Relaxed point defects in GaN (P63mc)

Each is one defect in a periodic cell, named by the atoms that it adds and removes. Nearby atoms may have rearranged, and its site needn't be the most stable one. Unless it was free, the lattice is the bulk crystal's, which may come from another functional.

Sr in place of one Ga atom (Ga35N36Sr, charge -1), loosely relaxed in r2SCAN:
72
Lattice="9.5494 0 0 4.7747 8.27 0 0 0 10.3666" pbc="T T T"
Sr 9.547 1.834 0.03
N 4.779 4.594 1.942
N 9.552 7.349 1.935
N 3.178 1.833 1.951
N 6.377 1.832 1.951
N 7.97 4.588 1.953
N 11.137 4.588 1.951
N 6.368 7.361 1.953
N 12.736 7.36 1.951
N 9.552 1.836 2.386
Ga 4.777 0.915 2.574
Ga 3.184 3.674 2.575
Ga 6.372 3.673 2.576
Ga 4.778 6.435 2.576
Ga 7.962 6.432 2.575
Ga 11.141 6.432 2.574
Ga 1.614 0.908 2.681
Ga 7.942 0.908 2.681
Ga 9.553 3.696 2.681
N 4.783 0.916 4.523
N 3.196 3.681 4.524
N 6.369 3.68 4.525
N 4.782 6.43 4.526
N 7.968 6.436 4.525
N 11.144 6.438 4.523
N 1.634 0.903 4.624
N 7.934 0.903 4.623
N 9.558 3.717 4.624
Ga 6.352 1.849 5.186
Ga 9.558 1.842 5.174
Ga 3.215 1.85 5.186
Ga 4.783 4.598 5.18
Ga 7.947 4.611 5.187
Ga 11.169 4.613 5.186
Ga 6.377 7.331 5.187
Ga 12.736 7.33 5.186
Ga 9.556 7.353 5.18
N 3.214 1.856 7.11
N 6.339 1.855 7.11
N 4.779 4.594 7.133
N 7.931 4.607 7.112
N 11.175 4.606 7.111
N 6.367 7.316 7.112
N 9.552 7.349 7.133
N 12.737 7.313 7.111
N 9.551 1.835 7.161
Ga 1.637 0.895 7.723
Ga 7.916 0.891 7.719
Ga 9.554 3.722 7.723
Ga 4.776 0.921 7.789
Ga 3.188 3.675 7.776
Ga 6.369 3.674 7.776
Ga 4.778 6.431 7.776
Ga 7.958 6.429 7.789
Ga 11.146 6.427 7.79
N 1.885 0.762 9.58
N 7.677 0.756 9.579
N 9.562 4.007 9.58
N 4.78 0.921 9.729
N 3.194 3.679 9.732
N 6.378 3.675 9.733
N 4.783 6.441 9.732
N 7.964 6.433 9.728
N 11.148 6.432 9.73
Ga 3.218 1.823 10.35
Ga 6.343 1.819 10.35
Ga 12.706 7.338 10.35
Ga 9.556 7.352 10.34
Ga 4.785 4.599 10.358
Ga 7.972 4.631 10.35
Ga 11.147 4.629 10.35
Ga 6.408 7.342 10.35

Sr in place of one Ga atom (Ga35N36Sr, charge +1, atomic moments summing to 1.5 μB), loosely relaxed in r2SCAN:
72
Lattice="9.5494 0 0 4.7747 8.27 0 0 0 10.3666" pbc="T T T"
Ga 3.251 1.856 0.027
Ga 6.302 1.851 0.025
Ga 4.785 4.601 0.003
Ga 7.924 4.647 0.027
Ga 11.194 4.646 0.026
Ga 6.396 7.301 0.028
Ga 12.713 7.289 0.027
Ga 9.556 7.356 -0.001
N 4.78 4.594 1.944
N 9.553 7.35 1.941
N 3.183 1.835 1.963
N 6.374 1.834 1.962
N 7.97 4.589 1.964
N 11.14 4.589 1.962
N 6.372 7.355 1.964
N 12.736 7.354 1.963
N 9.555 1.83 2.249
Ga 4.778 0.91 2.597
Ga 3.192 3.677 2.597
Ga 6.367 3.676 2.597
Ga 4.779 6.428 2.598
Ga 7.969 6.434 2.598
Ga 11.137 6.434 2.596
Ga 1.607 0.912 2.669
Ga 7.953 0.911 2.668
Ga 9.556 3.679 2.667
N 4.784 0.915 4.535
N 3.199 3.683 4.536
N 6.369 3.682 4.537
N 4.784 6.429 4.537
N 7.969 6.435 4.536
N 11.144 6.438 4.535
N 1.619 0.911 4.616
N 7.949 0.911 4.615
N 9.559 3.696 4.615
Ga 9.559 1.837 5.188
Ga 3.212 1.852 5.175
Ga 6.355 1.85 5.175
Ga 4.784 4.598 5.186
Ga 7.949 4.607 5.176
Ga 11.169 4.609 5.173
Ga 6.375 7.332 5.179
Ga 12.739 7.331 5.174
Ga 9.556 7.354 5.18
N 3.211 1.857 7.11
N 6.343 1.856 7.111
N 4.779 4.594 7.142
N 7.935 4.605 7.114
N 11.173 4.604 7.11
N 6.367 7.319 7.116
N 12.739 7.316 7.112
N 9.553 7.35 7.133
N 9.551 1.832 7.219
Ga 1.66 0.882 7.69
Ga 7.896 0.88 7.683
Ga 9.555 3.741 7.679
Ga 4.776 0.919 7.758
Ga 3.192 3.677 7.765
Ga 6.366 3.676 7.765
Ga 4.779 6.427 7.767
Ga 7.962 6.431 7.756
Ga 11.144 6.429 7.757
N 1.94 0.736 9.596
N 7.606 0.717 9.591
N 9.563 4.08 9.586
N 4.776 0.906 9.709
N 3.19 3.678 9.729
N 6.382 3.674 9.73
N 4.782 6.446 9.73
N 7.977 6.443 9.71
N 11.132 6.44 9.709
Sr 9.533 1.835 10.272

Sr in place of one Ga atom (Ga35N36Sr, atomic moments summing to 0.8 μB), loosely relaxed in r2SCAN:
72
Lattice="9.5494 0 0 4.7747 8.27 0 0 0 10.3666" pbc="T T T"
Ga 3.261 1.874 0.015
Ga 6.303 1.871 0.019
Ga 8 4.605 0.005
Ga 11.156 4.599 0.006
Ga 6.455 7.309 0.007
Ga 12.687 7.282 0.009
N 4.796 4.611 1.938
N 9.566 7.356 1.932
N 3.202 1.85 1.959
N 6.384 1.846 1.958
N 7.983 4.596 1.961
N 11.156 4.597 1.96
N 6.389 7.368 1.956
N 12.746 7.367 1.952
N 9.568 1.843 2.237
Ga 4.79 0.915 2.582
Ga 3.204 3.692 2.586
Ga 6.385 3.692 2.586
Ga 4.794 6.446 2.584
Ga 7.983 6.435 2.586
Ga 11.149 6.435 2.583
Ga 1.618 0.93 2.658
Ga 7.97 0.928 2.66
Ga 9.569 3.681 2.65
N 4.793 0.915 4.523
N 3.213 3.692 4.529
N 6.381 3.69 4.53
N 4.796 6.438 4.528
N 7.983 6.436 4.531
N 11.152 6.437 4.527
N 1.631 0.917 4.609
N 7.958 0.914 4.608
N 9.571 3.695 4.607
Ga 9.569 1.842 5.199
Ga 3.224 1.858 5.164
Ga 6.361 1.857 5.16
Ga 4.796 4.606 5.184
Ga 7.969 4.606 5.182
Ga 11.173 4.606 5.179
Ga 6.392 7.338 5.174
Ga 12.745 7.332 5.167
Ga 9.567 7.355 5.179
N 3.227 1.864 7.096
N 6.343 1.863 7.093
N 4.793 4.603 7.138
N 7.958 4.594 7.117
N 11.176 4.59 7.112
N 6.387 7.319 7.11
N 9.564 7.349 7.132
N 12.741 7.308 7.102
N 9.558 1.811 7.21
Ga 1.68 0.888 7.697
Ga 7.891 0.879 7.665
Ga 4.784 0.921 7.762
Ga 3.203 3.682 7.771
Ga 6.382 3.68 7.769
Ga 9.568 3.718 7.753
Ga 4.792 6.44 7.765
Ga 7.977 6.418 7.773
Ga 11.15 6.413 7.769
N 1.994 0.75 9.583
N 7.543 0.709 9.561
N 9.584 3.901 9.638
N 4.787 0.907 9.709
N 3.22 3.7 9.728
N 6.389 3.688 9.728
N 7.991 6.406 9.717
N 11.139 6.406 9.714
N 4.797 6.487 9.73
Sr 9.531 1.654 10.244
Ga 9.564 7.341 10.346
Ga 4.803 4.629 10.359
